Relaxed structures: Fm-3m PbS(100) on P63/mmc InGaO3(11-20)

4 cells of PbS(100) on 1 of InGaO3(11-20), with [001] along [1-100]; the film is strained by +1.2% and −3.2% in the plane and +0.5% along its normal. The learned potential PET-MAD placed the film on the substrate, for up to three pairs of terminations. DFT then relaxed up to 6 Å on each side of the interface, with the rest of the substrate held and the rest of the film rigid, and the same atoms of each slab alone.

The strained slab of Fm-3m PbS(100) alone (32 Pb and 32 S atoms), relaxed in r2SCAN+rVV10:
64
Lattice="5.753 0 0 0 12.0271 0 0 0 34.56" pbc="T T F"
S 2.867 2.832 6.92
Pb 5.744 2.858 6.875
Pb 2.871 5.978 6.876
S 5.747 5.998 6.919
S 2.868 8.847 6.918
Pb 5.746 8.874 6.873
Pb 2.867 11.992 6.875
S 5.747 12.013 6.915
Pb 2.868 2.911 9.719
S 5.745 2.904 9.676
S 2.869 5.931 9.678
Pb 5.745 5.927 9.719
Pb 2.869 8.925 9.718
S 5.745 8.918 9.675
S 2.869 11.945 9.677
Pb 5.745 11.942 9.715
S 2.867 2.92 12.8
Pb 5.744 2.92 12.8
Pb 2.867 5.927 12.8
S 5.744 5.927 12.8
S 2.867 8.934 12.8
Pb 5.744 8.934 12.8
Pb 2.867 11.941 12.8
S 5.744 11.941 12.8
Pb 2.867 2.92 15.788
S 5.744 2.92 15.788
S 2.867 5.927 15.788
Pb 5.744 5.927 15.788
Pb 2.867 8.934 15.788
S 5.744 8.934 15.788
S 2.867 11.941 15.788
Pb 5.744 11.941 15.788
S 2.867 2.92 18.776
Pb 5.744 2.92 18.776
Pb 2.867 5.927 18.776
S 5.744 5.927 18.776
S 2.867 8.934 18.776
Pb 5.744 8.934 18.776
Pb 2.867 11.941 18.776
S 5.744 11.941 18.776
Pb 2.867 2.92 21.763
S 5.744 2.92 21.763
S 2.867 5.927 21.763
Pb 5.744 5.927 21.763
Pb 2.867 8.934 21.763
S 5.744 8.934 21.763
S 2.867 11.941 21.763
Pb 5.744 11.941 21.763
S 2.872 2.908 24.923
Pb 5.747 2.917 24.87
Pb 2.87 5.924 24.87
S 5.749 5.915 24.923
S 2.872 8.922 24.923
Pb 5.747 8.931 24.87
Pb 2.87 11.938 24.87
S 5.749 11.928 24.923
Pb 2.868 2.921 27.715
S 5.748 2.901 27.653
S 2.871 5.908 27.653
Pb 5.744 5.928 27.715
Pb 2.868 8.934 27.715
S 5.748 8.915 27.653
S 2.871 11.922 27.653
Pb 5.744 11.941 27.715
